Relaxed structures from a DFT study of these cases:
- butylphosphonic acid adsorbed on bare Pt(111)
- the reaction BuPO3H2 → O2P(OH)Bu* + H* (by O-H scission; BuPO3H2 = butylphosphonic acid) on bare Pt(111)
- the reaction BuPO3H2 → C4H10O3P* + H* (by C-H scission; BuPO3H2 = butylphosphonic acid) on bare Pt(111)

They can include metastable forms and reference structures, such as a clean host or a free molecule. Learned potentials proposed many of the starting structures, and made any amorphous part.

A slab (C4H11O3PPt64), relaxed in r2SCAN+rVV10 with the first 32 atoms held:
83
Lattice="11.1024 0 0 -5.5512 9.615 0 0 0 30" pbc="T T F"
Pt 0 1.602 6
Pt 2.776 1.602 6
Pt 5.551 1.602 6
Pt 8.327 1.602 6
Pt -1.388 4.006 6
Pt 1.388 4.006 6
Pt 4.163 4.006 6
Pt 6.939 4.006 6
Pt -2.776 6.41 6
Pt 0 6.41 6
Pt 2.776 6.41 6
Pt 5.551 6.41 6
Pt -4.163 8.814 6
Pt -1.388 8.814 6
Pt 1.388 8.814 6
Pt 4.163 8.814 6
Pt 1.388 0.801 8.266
Pt 4.163 0.801 8.266
Pt 6.939 0.801 8.266
Pt 9.715 0.801 8.266
Pt 0 3.205 8.266
Pt 2.776 3.205 8.266
Pt 5.551 3.205 8.266
Pt 8.327 3.205 8.266
Pt -1.388 5.609 8.266
Pt 1.388 5.609 8.266
Pt 4.163 5.609 8.266
Pt 6.939 5.609 8.266
Pt -2.776 8.012 8.266
Pt 0 8.012 8.266
Pt 2.776 8.012 8.266
Pt 5.551 8.012 8.266
Pt 0.003 -0.001 10.509
Pt 2.775 0.001 10.509
Pt 8.328 0.01 10.534
Pt 1.387 2.407 10.506
Pt 4.162 2.406 10.502
Pt 6.95 2.394 10.529
Pt 9.705 2.397 10.538
Pt -2.772 4.811 10.504
Pt 0.005 4.806 10.503
Pt 2.772 4.807 10.512
Pt 5.545 4.808 10.498
Pt -1.385 7.21 10.509
Pt 1.39 7.209 10.502
Pt 4.16 7.209 10.504
Pt 6.938 7.21 10.509
Pt -0.002 9.612 10.507
Pt 0.03 1.597 12.788
Pt 2.775 1.6 12.796
Pt 5.525 1.6 12.778
Pt -1.373 4.032 12.785
Pt 1.39 4.007 12.804
Pt 4.155 4.004 12.791
Pt 6.927 4.028 12.759
Pt -2.775 6.415 12.794
Pt 0.001 6.409 12.795
Pt 2.775 6.406 12.795
Pt 5.552 6.41 12.796
Pt -4.158 8.81 12.795
Pt -1.393 8.809 12.793
Pt 1.375 8.79 12.777
Pt 4.179 8.792 12.781
Pt 8.33 1.604 12.862
H -0.499 2.961 14.946
O 8.263 1.502 15
H 8.098 4.592 15.338
H 6.021 3.143 15.41
H 3.76 4.221 15.399
H 5.84 5.631 15.397
O -0.792 2.823 15.879
P 8.785 2.468 16.029
C 7.845 3.969 16.208
H 3.5 5.758 16.218
C 6.334 3.738 16.279
C 4.051 4.817 16.275
C 5.554 5.047 16.286
H 8.227 4.489 17.093
H 6.088 3.147 17.168
H 3.721 4.275 17.164
H 5.844 5.647 17.156
H 8.956 0.877 17.461
O 8.692 1.805 17.461

A slab (C4H11O3PPt64), relaxed in r2SCAN+rVV10 with the first 32 atoms held:
83
Lattice="11.1024 0 0 -5.5512 9.615 0 0 0 30" pbc="T T F"
Pt 0 1.602 6
Pt 2.776 1.602 6
Pt 5.551 1.602 6
Pt 8.327 1.602 6
Pt -1.388 4.006 6
Pt 1.388 4.006 6
Pt 4.163 4.006 6
Pt 6.939 4.006 6
Pt -2.776 6.41 6
Pt 0 6.41 6
Pt 2.776 6.41 6
Pt 5.551 6.41 6
Pt -4.163 8.814 6
Pt -1.388 8.814 6
Pt 1.388 8.814 6
Pt 4.163 8.814 6
Pt 1.388 0.801 8.266
Pt 4.163 0.801 8.266
Pt 6.939 0.801 8.266
Pt 9.715 0.801 8.266
Pt 0 3.205 8.266
Pt 2.776 3.205 8.266
Pt 5.551 3.205 8.266
Pt 8.327 3.205 8.266
Pt -1.388 5.609 8.266
Pt 1.388 5.609 8.266
Pt 4.163 5.609 8.266
Pt 6.939 5.609 8.266
Pt -2.776 8.012 8.266
Pt 0 8.012 8.266
Pt 2.776 8.012 8.266
Pt 5.551 8.012 8.266
Pt 8.327 -0.001 10.509
Pt 1.384 2.416 10.537
Pt 4.164 2.401 10.508
Pt 6.94 2.405 10.509
Pt 9.712 2.402 10.51
Pt -2.774 4.811 10.503
Pt 0.009 4.801 10.535
Pt 2.765 4.803 10.527
Pt 5.552 4.812 10.5
Pt -4.163 7.212 10.513
Pt -1.392 7.209 10.502
Pt 1.385 7.214 10.507
Pt 4.166 7.213 10.503
Pt -5.549 9.614 10.504
Pt -2.781 9.612 10.502
Pt -0.004 9.613 10.509
Pt -0.022 1.576 12.799
Pt 2.781 1.575 12.777
Pt 5.553 1.593 12.793
Pt 8.323 1.598 12.798
Pt -1.415 4.001 12.785
Pt 4.183 4.011 12.774
Pt 6.938 4.009 12.79
Pt -2.781 6.412 12.797
Pt -0.017 6.433 12.778
Pt 2.783 6.436 12.775
Pt 5.551 6.416 12.795
Pt -4.17 8.81 12.8
Pt -1.394 8.81 12.796
Pt 1.387 8.817 12.795
Pt 4.163 8.816 12.797
Pt 1.382 4.002 12.86
H 0.125 1.74 15.016
O 1.417 4.165 14.997
H 3.117 1.59 15.275
H 5.605 1.805 15.261
H 4.22 3.862 15.325
H 6.744 4.047 15.326
O 0.342 2.015 15.95
P 1.49 3.083 16.039
H 7.719 2.789 16.09
C 3.058 2.248 16.159
C 5.58 2.43 16.173
C 4.26 3.189 16.198
C 6.787 3.352 16.178
H 3.016 1.593 17.036
H 5.626 1.733 17.017
H 4.208 3.831 17.084
H 6.829 3.956 17.088
O 1.305 3.727 17.473
H 0.632 4.418 17.486

A slab (C4H11O3PPt64), relaxed in r2SCAN+rVV10 with the first 32 atoms held:
83
Lattice="11.1024 0 0 -5.5512 9.615 0 0 0 30" pbc="T T F"
Pt 0 1.602 6
Pt 2.776 1.602 6
Pt 5.551 1.602 6
Pt 8.327 1.602 6
Pt -1.388 4.006 6
Pt 1.388 4.006 6
Pt 4.163 4.006 6
Pt 6.939 4.006 6
Pt -2.776 6.41 6
Pt 0 6.41 6
Pt 2.776 6.41 6
Pt 5.551 6.41 6
Pt -4.163 8.814 6
Pt -1.388 8.814 6
Pt 1.388 8.814 6
Pt 4.163 8.814 6
Pt 1.388 0.801 8.266
Pt 4.163 0.801 8.266
Pt 6.939 0.801 8.266
Pt 9.715 0.801 8.266
Pt 0 3.205 8.266
Pt 2.776 3.205 8.266
Pt 5.551 3.205 8.266
Pt 8.327 3.205 8.266
Pt -1.388 5.609 8.266
Pt 1.388 5.609 8.266
Pt 4.163 5.609 8.266
Pt 6.939 5.609 8.266
Pt -2.776 8.012 8.266
Pt 0 8.012 8.266
Pt 2.776 8.012 8.266
Pt 5.551 8.012 8.266
Pt -0.001 0.004 10.504
Pt 2.775 0.003 10.502
Pt -1.383 2.402 10.503
Pt 1.387 2.402 10.512
Pt 4.161 2.403 10.501
Pt 6.943 2.408 10.508
Pt -2.773 4.805 10.509
Pt 0.002 4.803 10.502
Pt 2.774 4.804 10.503
Pt 5.552 4.806 10.51
Pt -4.164 7.212 10.509
Pt -1.39 7.209 10.506
Pt 1.389 7.22 10.529
Pt 4.166 7.211 10.51
Pt 0.012 9.61 10.532
Pt 2.764 9.61 10.54
Pt 0.001 1.606 12.798
Pt 2.774 1.611 12.791
Pt 5.547 1.631 12.774
Pt 8.345 1.63 12.796
Pt -1.386 4.004 12.796
Pt 1.388 4.005 12.795
Pt 4.166 4.009 12.796
Pt 6.942 4.013 12.798
Pt -2.779 6.403 12.795
Pt -0.012 6.385 12.774
Pt 2.792 6.387 12.778
Pt 5.556 6.405 12.797
Pt -4.166 8.811 12.791
Pt -1.41 8.807 12.775
Pt 4.19 8.812 12.786
Pt 1.395 8.814 12.857
H 8.298 1.389 15.019
O 1.369 8.632 14.992
H 2.797 1.484 15.277
H 5.302 1.637 15.281
H -1.419 9.013 15.335
H -3.962 8.894 15.379
P 6.886 0.096 16.04
O 8.071 1.123 15.953
C 4.116 0.07 16.209
H 0.668 0.564 16.162
C 2.818 0.866 16.193
C 5.345 0.978 16.164
C -3.965 9.592 16.228
H 2.804 1.571 17.032
H 5.409 1.631 17.041
H -4 8.995 17.143
H -1.395 9.042 17.094
H 2.16 8.353 17.485
O 1.499 9.056 17.47

A slab (C4H11O3PPt64), relaxed in r2SCAN+rVV10 with the first 32 atoms held:
83
Lattice="11.1024 0 0 -5.5512 9.615 0 0 0 30" pbc="T T F"
Pt 0 1.602 6
Pt 2.776 1.602 6
Pt 5.551 1.602 6
Pt 8.327 1.602 6
Pt -1.388 4.006 6
Pt 1.388 4.006 6
Pt 4.163 4.006 6
Pt 6.939 4.006 6
Pt -2.776 6.41 6
Pt 0 6.41 6
Pt 2.776 6.41 6
Pt 5.551 6.41 6
Pt -4.163 8.814 6
Pt -1.388 8.814 6
Pt 1.388 8.814 6
Pt 4.163 8.814 6
Pt 1.388 0.801 8.266
Pt 4.163 0.801 8.266
Pt 6.939 0.801 8.266
Pt 9.715 0.801 8.266
Pt 0 3.205 8.266
Pt 2.776 3.205 8.266
Pt 5.551 3.205 8.266
Pt 8.327 3.205 8.266
Pt -1.388 5.609 8.266
Pt 1.388 5.609 8.266
Pt 4.163 5.609 8.266
Pt 6.939 5.609 8.266
Pt -2.776 8.012 8.266
Pt 0 8.012 8.266
Pt 2.776 8.012 8.266
Pt 5.551 8.012 8.266
Pt -0.001 0.009 10.503
Pt 2.772 0.008 10.5
Pt 5.559 0 10.532
Pt 8.316 0.001 10.528
Pt -1.387 2.411 10.502
Pt 1.385 2.412 10.511
Pt 4.158 2.409 10.502
Pt 6.936 2.413 10.508
Pt -2.777 4.813 10.51
Pt -0.001 4.812 10.501
Pt 2.77 4.812 10.504
Pt 5.548 4.813 10.51
Pt -4.165 7.218 10.511
Pt -1.391 7.213 10.511
Pt 1.384 7.227 10.533
Pt 4.162 7.214 10.511
Pt -0.004 1.618 12.795
Pt 2.763 1.617 12.792
Pt 5.535 1.641 12.782
Pt 8.334 1.64 12.775
Pt -1.391 4.021 12.794
Pt 1.379 4.019 12.795
Pt 4.156 4.022 12.794
Pt 6.935 4.027 12.797
Pt -2.788 6.42 12.8
Pt -0.02 6.402 12.794
Pt 2.782 6.403 12.786
Pt 5.55 6.421 12.797
Pt -4.171 8.827 12.795
Pt -1.426 8.831 12.779
Pt 1.379 8.824 12.847
Pt 4.184 8.825 12.777
H -0.611 7.274 14.845
O 1.527 8.897 14.978
H 5.372 1.555 15.454
H 3.961 3.715 15.476
H 2.539 2.7 15.704
H 3.951 0.576 15.776
O -0.544 7.565 15.794
P 0.697 8.456 16.146
C 3.337 3.228 16.236
C 4.756 1.137 16.265
H 2.172 7.011 16.746
H 2.873 4.01 16.843
C 5.613 0.192 17.113
C 4.16 2.273 17.088
O 1.585 7.645 17.178
H 6.472 0.717 17.542
H 4.968 2.82 17.586
H 3.535 1.848 17.881
H -0.515 9.382 17.94

A slab (C4H11O3PPt64), relaxed in r2SCAN+rVV10 with the first 32 atoms held:
83
Lattice="11.1024 0 0 -5.5512 9.615 0 0 0 30" pbc="T T F"
Pt 0 1.602 6
Pt 2.776 1.602 6
Pt 5.551 1.602 6
Pt 8.327 1.602 6
Pt -1.388 4.006 6
Pt 1.388 4.006 6
Pt 4.163 4.006 6
Pt 6.939 4.006 6
Pt -2.776 6.41 6
Pt 0 6.41 6
Pt 2.776 6.41 6
Pt 5.551 6.41 6
Pt -4.163 8.814 6
Pt -1.388 8.814 6
Pt 1.388 8.814 6
Pt 4.163 8.814 6
Pt 1.388 0.801 8.266
Pt 4.163 0.801 8.266
Pt 6.939 0.801 8.266
Pt 9.715 0.801 8.266
Pt 0 3.205 8.266
Pt 2.776 3.205 8.266
Pt 5.551 3.205 8.266
Pt 8.327 3.205 8.266
Pt -1.388 5.609 8.266
Pt 1.388 5.609 8.266
Pt 4.163 5.609 8.266
Pt 6.939 5.609 8.266
Pt -2.776 8.012 8.266
Pt 0 8.012 8.266
Pt 2.776 8.012 8.266
Pt 5.551 8.012 8.266
Pt 2.771 0.001 10.499
Pt 5.556 0.004 10.504
Pt -1.385 2.402 10.502
Pt 1.386 2.402 10.504
Pt 4.164 2.403 10.509
Pt 6.943 2.402 10.509
Pt 0.002 4.817 10.533
Pt 2.78 4.807 10.509
Pt 5.552 4.809 10.509
Pt 8.325 4.804 10.507
Pt -4.163 7.213 10.502
Pt -1.378 7.203 10.529
Pt 1.377 7.204 10.54
Pt 4.163 7.215 10.506
Pt 2.781 9.613 10.503
Pt 5.548 9.614 10.511
Pt 0.001 1.6 12.794
Pt 2.778 1.604 12.796
Pt 5.553 1.608 12.797
Pt 8.329 1.602 12.797
Pt -1.399 3.985 12.776
Pt 1.406 3.985 12.781
Pt 4.171 4.003 12.797
Pt 6.936 4.002 12.794
Pt -2.798 6.408 12.778
Pt 2.808 6.406 12.789
Pt 5.553 6.408 12.797
Pt -4.169 8.812 12.79
Pt -1.398 8.836 12.761
Pt 1.405 8.841 12.788
Pt 4.167 8.816 12.804
Pt 0.009 6.414 12.863
H 2.254 7.808 14.946
O -0.066 6.304 14.999
H -0.263 9.391 15.348
H 3.018 0.787 15.407
H -2.32 7.915 15.41
H -4.59 8.958 15.382
O 1.969 7.645 15.877
P 0.448 7.273 16.029
H 0.667 0.87 16.207
C -0.51 8.762 16.215
C 2.733 0.194 16.289
C -2.018 8.511 16.282
C -4.316 9.554 16.264
H -4.647 9.001 17.147
H -0.136 9.283 17.103
H 3.006 0.794 17.165
H -2.259 7.914 17.168
H 0.653 5.681 17.454
O 0.368 6.603 17.459

A slab (C4H11O3PPt64), relaxed in r2SCAN+rVV10 with the first 32 atoms held:
83
Lattice="11.1024 0 0 -5.5512 9.615 0 0 0 30" pbc="T T F"
Pt 0 1.602 6
Pt 2.776 1.602 6
Pt 5.551 1.602 6
Pt 8.327 1.602 6
Pt -1.388 4.006 6
Pt 1.388 4.006 6
Pt 4.163 4.006 6
Pt 6.939 4.006 6
Pt -2.776 6.41 6
Pt 0 6.41 6
Pt 2.776 6.41 6
Pt 5.551 6.41 6
Pt -4.163 8.814 6
Pt -1.388 8.814 6
Pt 1.388 8.814 6
Pt 4.163 8.814 6
Pt 1.388 0.801 8.266
Pt 4.163 0.801 8.266
Pt 6.939 0.801 8.266
Pt 9.715 0.801 8.266
Pt 0 3.205 8.266
Pt 2.776 3.205 8.266
Pt 5.551 3.205 8.266
Pt 8.327 3.205 8.266
Pt -1.388 5.609 8.266
Pt 1.388 5.609 8.266
Pt 4.163 5.609 8.266
Pt 6.939 5.609 8.266
Pt -2.776 8.012 8.266
Pt 0 8.012 8.266
Pt 2.776 8.012 8.266
Pt 5.551 8.012 8.266
Pt 2.785 0.003 10.494
Pt 8.326 0.007 10.51
Pt 11.097 0.004 10.494
Pt 1.388 2.405 10.503
Pt 4.171 2.4 10.496
Pt 6.946 2.4 10.508
Pt 9.708 2.404 10.52
Pt -2.771 4.812 10.55
Pt -0.007 4.803 10.515
Pt 2.774 4.809 10.503
Pt 5.56 4.807 10.531
Pt -1.408 7.199 10.545
Pt 1.388 7.215 10.494
Pt 4.184 7.203 10.534
Pt 6.939 7.199 10.535
Pt 0.007 9.608 10.498
Pt -4.151 8.853 12.739
Pt 0.028 1.601 12.791
Pt 2.783 1.61 12.795
Pt 5.533 1.583 12.791
Pt 8.328 1.556 12.843
Pt -1.328 4.009 12.831
Pt 1.4 4.004 12.799
Pt 4.143 3.98 12.776
Pt 6.9 3.977 12.798
Pt 0.037 6.412 12.793
Pt 2.75 6.409 12.786
Pt 5.511 6.409 12.838
Pt -1.359 8.839 12.787
Pt 1.389 8.81 12.8
Pt 4.15 8.831 12.786
Pt -2.729 6.443 12.862
H 8.334 3.219 13.674
O 5.623 6.297 14.914
O -2.898 6.415 14.953
H -3.846 9.063 15.115
H 0.207 1.376 15.298
H 4.734 8.734 15.39
H 8.831 1.174 15.623
P 6.884 6.795 15.624
C -4.304 8.551 15.979
C -0.21 0.99 16.248
C 5.384 9.084 16.206
C 9.483 1.527 16.431
H 9.468 2.619 16.414
H -3.645 8.749 16.83
H 0.45 1.364 17.038
H 6.761 5.2 17.063
O 6.868 6.159 17.08
H 4.969 8.666 17.13
H 9.051 1.189 17.377

A slab (C4H11O3PPt64), relaxed in r2SCAN+rVV10 with the first 32 atoms held:
83
Lattice="11.1024 0 0 -5.5512 9.615 0 0 0 30" pbc="T T F"
Pt 0 1.602 6
Pt 2.776 1.602 6
Pt 5.551 1.602 6
Pt 8.327 1.602 6
Pt -1.388 4.006 6
Pt 1.388 4.006 6
Pt 4.163 4.006 6
Pt 6.939 4.006 6
Pt -2.776 6.41 6
Pt 0 6.41 6
Pt 2.776 6.41 6
Pt 5.551 6.41 6
Pt -4.163 8.814 6
Pt -1.388 8.814 6
Pt 1.388 8.814 6
Pt 4.163 8.814 6
Pt 1.388 0.801 8.266
Pt 4.163 0.801 8.266
Pt 6.939 0.801 8.266
Pt 9.715 0.801 8.266
Pt 0 3.205 8.266
Pt 2.776 3.205 8.266
Pt 5.551 3.205 8.266
Pt 8.327 3.205 8.266
Pt -1.388 5.609 8.266
Pt 1.388 5.609 8.266
Pt 4.163 5.609 8.266
Pt 6.939 5.609 8.266
Pt -2.776 8.012 8.266
Pt 0 8.012 8.266
Pt 2.776 8.012 8.266
Pt 5.551 8.012 8.266
Pt 5.548 0.005 10.496
Pt 8.334 0 10.495
Pt 1.386 2.398 10.496
Pt 4.159 2.41 10.509
Pt 6.939 2.406 10.501
Pt 9.718 2.397 10.496
Pt -0.001 4.816 10.519
Pt 2.784 4.81 10.521
Pt 5.551 4.82 10.519
Pt 8.32 4.815 10.502
Pt -4.174 7.233 10.549
Pt -1.376 7.203 10.527
Pt 1.388 7.203 10.538
Pt 4.164 7.213 10.518
Pt -5.537 9.603 10.542
Pt -2.804 9.6 10.534
Pt -0.011 1.611 12.786
Pt 2.777 1.603 12.789
Pt 5.554 1.606 12.792
Pt 8.32 1.608 12.793
Pt -1.403 3.99 12.771
Pt 1.381 3.973 12.765
Pt 4.169 3.962 12.833
Pt 6.953 3.992 12.787
Pt -2.795 6.409 12.781
Pt 0 6.408 12.848
Pt 2.767 6.434 12.823
Pt 5.587 6.428 12.833
Pt -1.392 8.843 12.752
Pt 1.396 8.844 12.786
Pt 4.155 8.849 12.789
Pt -4.176 8.831 13.035
H 4.146 5.605 13.696
O 0.033 6.193 15.008
H 2.179 7.899 14.987
H -2.214 7.515 15.106
C -4.385 8.946 15.1
H 0.385 0.081 15.248
H 2.932 0.536 15.357
H 6.328 7.969 15.403
H -0.418 9.281 15.4
O 1.901 7.735 15.921
C -3.12 9.309 15.852
P 0.425 7.202 16.047
C -2.155 8.136 16.01
C -0.701 8.575 16.193
H 2.138 0.066 16.845
H -2.468 7.495 16.84
H -0.519 9.073 17.15
H 0.739 5.635 17.48
O 0.389 6.534 17.482
